Relaxed structures: Pd(111) on C-ended MoC(0001) (tungsten carbide structure)

The metal film is strained to fit the substrate, and the learned potential PET-MAD placed it. DFT then relaxed the substrate's upper half and the film's two nearest planes, with the rest of the film rigid.

The substrate's slab alone (36 C and 36 Mo atoms), relaxed in r2SCAN+rVV10:
72
Lattice="-8.7179 -5.0333 0 0 -10.0666 0 0 0 26.2158" pbc="T T F"
Mo -7.265 -12.583 5.5
Mo -5.812 -10.066 5.5
Mo -2.906 -10.066 5.5
Mo -7.265 -7.55 5.5
Mo -4.359 -7.55 5.5
Mo -1.453 -7.55 5.5
Mo -5.812 -5.033 5.5
Mo -2.906 -5.033 5.5
Mo 0 -5.033 5.5
Mo -4.359 -2.516 5.5
Mo -1.453 -2.516 5.5
Mo 0 0 5.5
C -7.265 -10.905 6.826
C -4.359 -10.905 6.826
C -5.812 -8.389 6.826
C -2.906 -8.389 6.826
C 0 -8.389 6.826
C -7.265 -5.872 6.826
C -4.359 -5.872 6.826
C -1.453 -5.872 6.826
C -5.812 -3.356 6.826
C -2.906 -3.356 6.826
C 0 -3.356 6.826
C -1.453 -0.839 6.826
Mo -7.265 -12.583 8.279
Mo -5.812 -10.067 8.279
Mo -2.906 -10.067 8.279
Mo -7.265 -7.55 8.279
Mo -4.359 -7.55 8.279
Mo -1.453 -7.55 8.279
Mo -5.812 -5.033 8.279
Mo -2.906 -5.033 8.279
Mo 0 -5.033 8.279
Mo -4.359 -2.517 8.279
Mo -1.453 -2.517 8.279
Mo 0 0 8.279
C -7.264 -10.905 9.636
C -4.358 -10.905 9.636
C -5.811 -8.389 9.636
C -2.905 -8.389 9.636
C 0.001 -8.389 9.636
C -7.264 -5.872 9.636
C -4.358 -5.872 9.636
C -1.452 -5.872 9.636
C -5.811 -3.356 9.636
C -2.905 -3.356 9.636
C 0.001 -3.356 9.636
C -1.452 -0.839 9.636
Mo -7.264 -12.583 11.151
Mo -5.811 -10.066 11.151
Mo -2.905 -10.066 11.151
Mo -7.264 -7.55 11.151
Mo -4.358 -7.55 11.151
Mo -1.452 -7.55 11.151
Mo -5.811 -5.033 11.151
Mo -2.905 -5.033 11.151
Mo 0.001 -5.033 11.151
Mo -4.358 -2.516 11.151
Mo -1.452 -2.516 11.151
Mo 0.001 0 11.151
C -7.264 -10.905 12.231
C -4.358 -10.905 12.231
C -5.811 -8.389 12.231
C -2.905 -8.389 12.231
C 0.001 -8.388 12.231
C -7.264 -5.872 12.231
C -4.358 -5.872 12.231
C -1.452 -5.872 12.231
C -5.811 -3.355 12.231
C -2.905 -3.355 12.231
C 0.001 -3.355 12.231
C -1.452 -0.839 12.231

The strained film alone (52 Pd atoms), relaxed in r2SCAN+rVV10:
52
Lattice="-8.7179 -5.0333 0 0 -10.0666 0 0 0 26.2158" pbc="T T F"
Pd -7.152 -13.154 14.611
Pd -5.14 -11.218 14.611
Pd -7.822 -10.444 14.611
Pd -0.446 -10.057 14.611
Pd -3.128 -9.282 14.611
Pd -5.81 -8.508 14.611
Pd -8.493 -7.734 14.611
Pd -1.116 -7.347 14.611
Pd -3.799 -6.572 14.611
Pd -6.481 -5.798 14.611
Pd -1.787 -4.636 14.611
Pd -4.469 -3.862 14.611
Pd -2.457 -1.926 14.611
Pd -5.589 -12.768 16.847
Pd -8.271 -11.993 16.847
Pd -3.577 -10.832 16.847
Pd -6.259 -10.057 16.847
Pd -1.565 -8.896 16.847
Pd -4.248 -8.122 16.847
Pd -6.93 -7.347 16.847
Pd -2.236 -6.186 16.847
Pd -4.918 -5.411 16.847
Pd -7.601 -4.637 16.847
Pd -0.224 -4.25 16.847
Pd -2.906 -3.475 16.847
Pd -0.895 -1.54 16.847
Pd -4.024 -12.38 19.047
Pd -6.706 -11.606 19.047
Pd -2.012 -10.444 19.047
Pd -4.694 -9.67 19.047
Pd -7.377 -8.896 19.047
Pd 0 -8.508 19.047
Pd -2.682 -7.734 19.047
Pd -5.365 -6.96 19.047
Pd -8.047 -6.185 19.047
Pd -0.671 -5.798 19.047
Pd -3.353 -5.024 19.047
Pd -6.035 -4.25 19.047
Pd -1.341 -3.088 19.047
Pd -7.153 -13.155 21.293
Pd -5.141 -11.219 21.293
Pd -7.824 -10.444 21.293
Pd -0.447 -10.057 21.293
Pd -3.129 -9.283 21.293
Pd -5.812 -8.508 21.293
Pd -8.494 -7.734 21.293
Pd -1.118 -7.347 21.293
Pd -3.8 -6.573 21.293
Pd -6.482 -5.798 21.293
Pd -1.788 -4.637 21.293
Pd -4.471 -3.862 21.293
Pd -2.459 -1.926 21.293
